Relaxed structures from a DFT study of the aqueous oxidation of the Si-P bond of SiH2(OH)-PH2 (a cluster model of phosphorus-doped silicon) by HO2⁻; 3 further explicit waters, multistep oxidation

They can include metastable forms and fragments. Learned potentials proposed many of the starting structures.

The reactants' complex (12 H, 6 O, 1 P and 1 Si atoms, charge -1, singlet), relaxed in B3LYP-D4 in a continuum of water:
20
pbc="F F F"
O 1.019 0.246 -0.127
Si 1.258 -0.634 -1.456
P -0.61 -1.104 -2.678
O 0.541 -0.983 2.094
O -0.405 -1.989 1.666
O -1.263 1.552 0.119
O -2.602 -0.449 1.362
O 2.641 2.246 0.544
H -1.254 -1.471 1.596
H 2.177 0.037 -2.426
H 1.852 -1.972 -1.156
H -1.1 0.23 -2.701
H -1.403 -1.504 -1.568
H 0.765 -0.506 1.22
H -0.384 1.08 -0.013
H -1.608 1.682 -0.777
H -2.176 0.33 0.913
H -2.946 -0.102 2.199
H 2.056 1.476 0.286
H 3.442 1.836 0.902

The products' complex (12 H, 6 O, 1 P and 1 Si atoms, charge -1, singlet), relaxed in B3LYP-D4 in a continuum of water:
20
pbc="F F F"
O 2.18 1.519 -0.432
Si 1.225 1.916 0.852
P -0.661 -2.117 1.589
O -0.317 1.382 0.673
O -1.839 1.688 -1.697
O -2.114 -1.121 -1.78
O 1.823 -1.105 -0.944
O -0.51 -1.143 0.313
H 2.17 0.553 -0.674
H 1.802 1.34 2.095
H 1.194 3.392 0.92
H -0.757 -1.19 2.683
H 0.704 -2.417 1.923
H -1.298 1.719 -0.88
H -2.996 -1.415 -1.51
H -1.546 -1.206 -0.957
H 0.942 -1.196 -0.471
H 2.432 -1.688 -0.467
H -0.425 0.364 0.575
H -2.007 0.725 -1.812

An intermediate (12 H, 6 O, 1 P and 1 Si atoms, charge -1, singlet), relaxed in B3LYP-D4 in a continuum of water:
20
pbc="F F F"
O -1.043 0.48 -0.918
Si -1.621 0.638 0.678
P -3.972 0.588 0.069
O 0.077 0.52 1.34
O 0.952 1.633 1.001
O 1.592 0.793 -1.525
O 2.801 -1.666 -1.035
O 1.47 -1.768 1.335
H 1.309 1.37 0.112
H -1.786 2.025 1.208
H -1.841 -0.575 1.528
H -4.004 -0.58 -0.747
H -3.983 1.494 -1.032
H -1.741 0.514 -1.588
H 2.044 -0.077 -1.425
H 0.628 0.589 -1.487
H 2.388 -1.749 -0.136
H 3.75 -1.563 -0.868
H 0.961 -0.909 1.356
H 2.02 -1.758 2.132
